Relaxed structures: TiN(001) on MoC(10−11) (tungsten carbide structure)

The metal film is strained to fit the substrate, and the learned potential PET-MAD placed it. DFT then relaxed the substrate's upper half and the film's two nearest planes, with the rest of the film rigid.

The substrate's slab alone (40 C and 40 Mo atoms), relaxed in r2SCAN+rVV10:
80
Lattice="-5.0894 2.7121 0 -6.9191 -13.5604 0 0 0 27.4248" pbc="T T F"
C -11.004 -10.462 5.5
C -6.959 -10.462 5.5
C -8.002 -7.75 5.5
C -3.957 -7.75 5.5
C -5 -5.038 5.5
C -6.044 -2.326 5.5
C -1.998 -2.326 5.5
C -3.042 0.386 5.5
Mo -7.793 -12.341 5.747
Mo -8.837 -9.629 5.747
Mo -9.88 -6.916 5.747
Mo -5.835 -6.916 5.747
Mo -6.878 -4.204 5.747
Mo -2.832 -4.204 5.747
Mo -3.876 -1.492 5.747
Mo -4.92 1.22 5.747
C -8.786 -11.166 7.317
C -9.83 -8.454 7.317
C -5.784 -8.454 7.317
C -6.828 -5.742 7.317
C -7.871 -3.03 7.317
C -3.826 -3.03 7.317
C -4.869 -0.317 7.317
C -0.824 -0.317 7.317
Mo -10.831 -10.396 7.6
Mo -6.785 -10.396 7.6
Mo -7.829 -7.683 7.6
Mo -8.872 -4.971 7.6
Mo -4.826 -4.971 7.6
Mo -5.87 -2.259 7.6
Mo -1.824 -2.259 7.6
Mo -2.868 0.453 7.6
C -6.726 -11.929 9.179
C -7.77 -9.217 9.179
C -8.813 -6.505 9.179
C -4.767 -6.505 9.179
C -5.811 -3.793 9.179
C -6.855 -1.081 9.179
C -2.809 -1.081 9.179
C -3.853 1.631 9.179
Mo -8.729 -11.143 9.493
Mo -9.773 -8.431 9.493
Mo -5.727 -8.431 9.493
Mo -6.771 -5.719 9.493
Mo -7.814 -3.007 9.493
Mo -3.769 -3.007 9.493
Mo -4.812 -0.295 9.493
Mo -0.767 -0.295 9.493
C -9.72 -9.968 11.086
C -5.675 -9.968 11.086
C -6.718 -7.256 11.086
C -7.762 -4.544 11.086
C -3.716 -4.544 11.086
C -4.76 -1.832 11.086
C -5.804 0.88 11.086
C -1.758 0.88 11.086
Mo -6.661 -11.905 11.363
Mo -7.705 -9.193 11.363
Mo -8.749 -6.481 11.363
Mo -4.703 -6.481 11.363
Mo -5.746 -3.768 11.363
Mo -6.79 -1.056 11.363
Mo -2.744 -1.056 11.363
Mo -3.788 1.656 11.363
C -11.697 -10.728 12.938
C -7.651 -10.728 12.938
C -8.695 -8.016 12.938
C -4.649 -8.016 12.938
C -5.692 -5.304 12.938
C -6.736 -2.592 12.938
C -2.69 -2.592 12.938
C -3.734 0.12 12.938
Mo -8.602 -12.653 13.158
Mo -9.646 -9.941 13.158
Mo -5.6 -9.941 13.158
Mo -6.644 -7.229 13.158
Mo -7.688 -4.516 13.158
Mo -3.642 -4.516 13.158
Mo -4.686 -1.804 13.158
Mo -5.729 0.908 13.158

The strained film alone (40 N and 40 Ti atoms), relaxed in r2SCAN+rVV10:
80
Lattice="-5.0894 2.7121 0 -6.9191 -13.5604 0 0 0 27.4248" pbc="T T F"
N -7.91 -11.527 15.38
N -10.454 -10.171 15.38
N -6.526 -8.815 15.38
N -9.071 -7.459 15.38
N -5.142 -6.103 15.38
N -7.687 -4.747 15.38
N -3.758 -3.391 15.38
N -6.303 -2.035 15.38
N -2.374 -0.679 15.38
N -4.919 0.677 15.38
Ti -5.945 -10.849 15.537
Ti -8.49 -9.493 15.537
Ti -4.561 -8.137 15.537
Ti -7.106 -6.781 15.537
Ti -3.177 -5.425 15.537
Ti -5.722 -4.069 15.537
Ti -1.794 -2.713 15.537
Ti -4.338 -1.357 15.537
Ti -0.41 -0.001 15.537
Ti -2.954 1.355 15.537
Ti -7.909 -11.527 17.548
N -5.945 -10.849 17.538
Ti -10.454 -10.171 17.548
N -8.49 -9.493 17.538
Ti -6.526 -8.815 17.548
N -4.561 -8.137 17.538
Ti -9.07 -7.459 17.548
N -7.106 -6.781 17.538
Ti -5.142 -6.103 17.548
N -3.178 -5.425 17.538
Ti -7.687 -4.747 17.548
N -5.722 -4.069 17.538
Ti -3.758 -3.391 17.548
N -1.794 -2.713 17.538
Ti -6.303 -2.035 17.548
N -4.338 -1.357 17.538
Ti -2.374 -0.679 17.548
N -0.41 -0.001 17.538
Ti -4.919 0.677 17.548
N -2.955 1.355 17.538
N -7.91 -11.528 19.668
Ti -5.946 -10.85 19.668
N -10.454 -10.172 19.668
Ti -8.49 -9.494 19.668
N -6.526 -8.816 19.668
Ti -4.562 -8.138 19.668
N -9.071 -7.46 19.668
Ti -7.106 -6.782 19.668
N -5.142 -6.104 19.668
Ti -3.178 -5.426 19.668
N -7.687 -4.748 19.668
Ti -5.723 -4.07 19.668
N -3.758 -3.392 19.668
Ti -1.794 -2.713 19.668
N -6.303 -2.035 19.668
Ti -4.339 -1.357 19.668
N -2.375 -0.679 19.668
Ti -0.41 -0.001 19.668
N -4.919 0.677 19.668
Ti -2.955 1.355 19.668
Ti -7.91 -11.528 21.781
N -5.946 -10.85 21.781
Ti -10.454 -10.172 21.781
N -8.49 -9.494 21.781
Ti -6.526 -8.816 21.781
N -4.562 -8.138 21.781
Ti -9.071 -7.46 21.781
N -7.106 -6.782 21.781
Ti -5.142 -6.104 21.781
N -3.178 -5.426 21.781
Ti -7.687 -4.748 21.781
N -5.723 -4.07 21.781
Ti -3.758 -3.391 21.781
N -1.794 -2.713 21.781
Ti -6.303 -2.035 21.781
N -4.339 -1.357 21.781
Ti -2.375 -0.679 21.781
N -0.41 -0.001 21.781
Ti -4.919 0.677 21.781
N -2.955 1.355 21.781
